Relaxed structures from a DFT study of HfBr4 adsorbed on amorphous SiO2 with 2.1 OSiMe3 and 2.1 OH per nm²

They can include metastable forms and reference structures, such as a clean host or a free molecule. Learned potentials proposed many of the starting structures, and made any amorphous part.

A slab (Br4C9H36HfO60Si32), relaxed in r2SCAN+rVV10 with the first 34 atoms held:
142
Lattice="12.0481 0 0 -0.1842 12.0409 0 0 0 35" pbc="T T F"
H 6.495 8.504 5
H 1.397 2.37 5.221
H 5.891 4.253 5.189
H 11.44 11.547 5.236
O 0.269 11.591 5.618
O 0.771 2.226 5.933
O 8.161 3.645 6.092
H 10.633 4.226 6.212
Si 6.606 3.958 6.436
Si 6.571 8.685 6.449
Si 0.771 0.764 6.654
O 7.192 10.182 6.744
H 2.94 4.14 6.884
Si 9.444 3.98 7.027
O 5.941 2.668 7.147
O 7.549 7.546 7.092
O 5.076 8.57 7.086
O 2.237 0.405 7.21
O 6.488 5.182 7.481
O 9.145 0.083 7.704
O 11.695 0.874 7.784
O 9.067 5.368 7.81
O 3.884 10.753 7.875
O 9.703 2.679 7.951
Si 7.654 6.183 7.968
Si 7.948 10.878 8
Si 3.326 0.06 8.346
Si 10.2 1.178 8.301
Si 4.285 9.267 8.312
O 8.806 9.659 8.647
O 2.967 8.441 8.835
O 6.863 11.426 9.101
O 5.329 9.28 9.562
O 2.308 11.819 9.685
Si 3.019 4.297 8.324
O 3.036 5.894 8.435
O 4.476 1.163 8.663
Si 5.365 2.518 8.67
O 4.386 3.748 8.988
O 1.81 3.593 9.142
O 7.339 6.42 9.545
Si 2.846 7.012 9.555
O 6.531 2.648 9.812
O 10.325 1.084 9.907
O 1.386 6.758 10.215
Si 9.186 9.487 10.22
O 11.745 3.238 10.534
O 10.67 10.019 10.482
O 4.123 7.023 10.568
Si 1.312 3.306 10.661
Si 7.096 11.502 10.7
O 9.061 3.187 10.757
O 8.989 7.98 10.756
Si 10.462 2.351 10.921
Si 4.941 8.397 10.909
Si 7.621 2.467 11.001
Si 7.64 7.098 10.973
Si 1.998 0.293 11.131
O 7.92 0.884 11.068
O 8.174 10.385 11.103
O 1.987 1.925 11.213
O 0.295 11.856 11.32
O 6.393 8.008 11.493
O 1.684 4.574 11.622
Si 1.127 6.109 11.686
O 5.829 11.32 11.689
O 3.951 9.262 11.835
Si 11.423 10.624 11.776
O 7.898 6.073 12.205
O 11.647 6.124 12.251
O 0.266 9.395 12.308
O 2.699 11.594 12.271
O 10.71 1.85 12.43
O 7.203 2.843 12.533
O 1.884 7.18 12.647
O 10.377 11.25 12.867
Si 3.329 10.252 12.951
Si 1.12 8.455 13.32
Si 5.9 11.323 13.333
Si 10.326 0.709 13.507
H 8.016 10.718 13.707
O 8.741 0.922 13.796
Si 7.412 1.863 13.825
Si 8.161 6.436 13.762
Si 11.306 6.415 13.84
O 7.128 10.364 13.847
O 6.199 0.796 13.855
O 2.271 9.441 13.875
O 4.535 10.723 13.904
O 9.722 6.667 13.97
H 7.278 8.674 14.043
Br 4.464 6.197 14.245
O 7.31 7.728 14.324
O 0.026 7.791 14.31
O 11.791 5.185 14.716
H 1.622 11.881 14.684
O 7.49 5.416 14.848
O 11.16 0.868 14.857
H 7.483 4.427 14.895
H 10.857 9.786 15.128
O 7.377 2.764 15.167
H 2.507 3.932 15.234
H 1.244 2.692 15.288
C 1.696 3.519 15.841
C 1.412 11.836 15.754
Hf 6.115 6.895 16.086
C 10.755 10.323 16.071
H 1.837 10.906 16.137
Si 11.632 11.965 16.082
H 2.127 0.626 16.221
H 4.759 1.192 16.151
Si 0.434 4.83 16.198
H 7.031 11.719 16.239
H 2.015 6.737 16.281
H 9.687 10.441 16.278
H 4.644 2.946 16.361
H 8.763 0.455 16.611
Br 5.138 9.107 16.625
Si 6.955 2.134 16.716
C 5.104 2.037 16.751
H 2.141 3.122 16.757
H 10.586 3.378 16.767
C 7.7 0.434 16.858
C 1.212 6.355 16.916
H 11.155 9.672 16.853
H 0.477 7.15 17.061
C 11.069 4.235 17.243
H 10.322 5.027 17.344
Br 8.293 7.227 17.394
C 11.562 0.766 17.717
H 7.791 4.283 17.697
H 0.065 1.705 17.768
H 4.744 1.898 17.774
Br 5.012 5.467 17.81
H 7.614 0.098 17.896
H 1.655 6.124 17.889
H 10.516 0.969 17.951
C 7.74 3.233 17.984
H 8.756 2.897 18.196
H 11.375 3.938 18.248
H 11.953 0.112 18.503
H 7.17 3.186 18.914

A slab (Br4C9H36HfO60Si32), relaxed in r2SCAN+rVV10 with the first 34 atoms held:
142
Lattice="12.0481 0 0 -0.1842 12.0409 0 0 0 35" pbc="T T F"
H 6.495 8.504 5
H 1.397 2.37 5.221
H 5.891 4.253 5.189
H 11.44 11.547 5.236
O 0.269 11.591 5.618
O 0.771 2.226 5.933
O 8.161 3.645 6.092
H 10.633 4.226 6.212
Si 6.606 3.958 6.436
Si 6.571 8.685 6.449
Si 0.771 0.764 6.654
O 7.192 10.182 6.744
H 2.94 4.14 6.884
Si 9.444 3.98 7.027
O 5.941 2.668 7.147
O 7.549 7.546 7.092
O 5.076 8.57 7.086
O 2.237 0.405 7.21
O 6.488 5.182 7.481
O 9.145 0.083 7.704
O 11.695 0.874 7.784
O 9.067 5.368 7.81
O 3.884 10.753 7.875
O 9.703 2.679 7.951
Si 7.654 6.183 7.968
Si 7.948 10.878 8
Si 3.326 0.06 8.346
Si 10.2 1.178 8.301
Si 4.285 9.267 8.312
O 8.806 9.659 8.647
O 2.967 8.441 8.835
O 6.863 11.426 9.101
O 5.329 9.28 9.562
O 2.308 11.819 9.685
Si 3.014 4.296 8.33
O 3.018 5.893 8.452
O 4.473 1.163 8.662
Si 5.364 2.515 8.665
O 4.384 3.746 8.99
O 1.806 3.594 9.154
O 7.326 6.439 9.53
Si 2.849 7.016 9.569
O 6.541 2.623 9.791
O 10.343 1.099 9.908
Si 9.206 9.481 10.211
O 1.405 6.77 10.268
O 10.679 10.046 10.477
O 11.743 3.265 10.567
O 4.139 7.021 10.569
Si 1.313 3.316 10.676
O 9.016 7.972 10.721
Si 7.1 11.479 10.701
O 9.046 3.164 10.806
Si 10.465 2.356 10.939
Si 4.968 8.39 10.908
Si 7.603 2.435 11.003
Si 7.674 7.083 10.966
Si 2.027 0.292 11.144
O 7.93 0.855 11.067
O 8.18 10.36 11.106
O 1.979 1.924 11.219
O 0.35 11.807 11.399
O 6.413 7.986 11.501
O 1.725 4.575 11.642
Si 1.181 6.116 11.746
O 5.851 11.261 11.705
O 3.964 9.242 11.845
Si 11.411 10.609 11.804
O 7.979 6.018 12.124
O 0.197 9.332 12.333
O 2.807 11.641 12.258
O 10.748 1.825 12.431
O 11.73 6.106 12.366
O 7.073 2.772 12.5
O 1.957 7.208 12.685
Si 3.367 10.272 12.939
O 10.333 11.252 12.858
Si 1.142 8.476 13.336
H 7.981 10.275 13.324
Si 5.955 11.213 13.35
Si 10.287 0.713 13.504
Si 8.316 6.27 13.711
O 8.73 1.038 13.824
Si 7.326 1.838 13.823
O 9.745 7.048 13.803
O 2.242 9.541 13.85
O 7.164 10.241 13.839
O 6.202 0.682 13.886
Si 11.267 6.532 13.892
O 4.579 10.623 13.943
H 4.714 4.266 14.035
H 4.161 2.588 14.11
H 7.036 8.081 14.186
O 7.163 7.154 14.425
O 0.142 7.795 14.402
O 8.549 4.89 14.477
C 4.387 3.473 14.713
H 7.887 4.224 14.723
O 11.118 0.817 14.869
O 11.507 5.314 14.897
O 7.112 2.76 15.129
H 3.457 3.8 15.182
Br 3.855 7.061 15.443
H 10.51 9.808 15.46
H 0.167 10.181 15.722
Si 5.689 3.09 15.984
C 11.211 10.31 16.131
H 10.145 3.096 16.344
H 1.352 3.41 16.29
H 8.36 11.753 16.337
Si 10.992 0.066 16.357
H 5.006 0.744 16.351
Si 11.59 5.074 16.539
H 6.449 5.398 16.487
H 2 5.021 16.636
C 1.205 4.314 16.885
H 9.242 4.483 16.936
C 9.246 0.244 16.985
H 1.168 0.903 17.02
H 8.928 1.287 17.04
C 5.251 1.593 16.992
C 10.191 3.952 17.02
C 6.107 4.537 17.068
H 10.498 7.213 17.143
H 11.186 9.781 17.087
H 0.205 7.387 17.152
Br 6.634 9.278 17.32
C 11.433 6.713 17.41
Hf 4.317 8.498 17.36
Br 2.798 10.415 17.376
C 0.179 0.874 17.484
H 6.077 1.297 17.645
H 4.382 1.795 17.622
H 5.23 4.845 17.642
H 11.945 1.896 17.734
H 6.893 4.27 17.779
H 1.315 4.046 17.939
H 10.294 3.584 18.044
H 8.975 11.852 17.985
H 0.267 0.31 18.415
H 11.435 6.573 18.494
Br 3.903 7.196 19.397
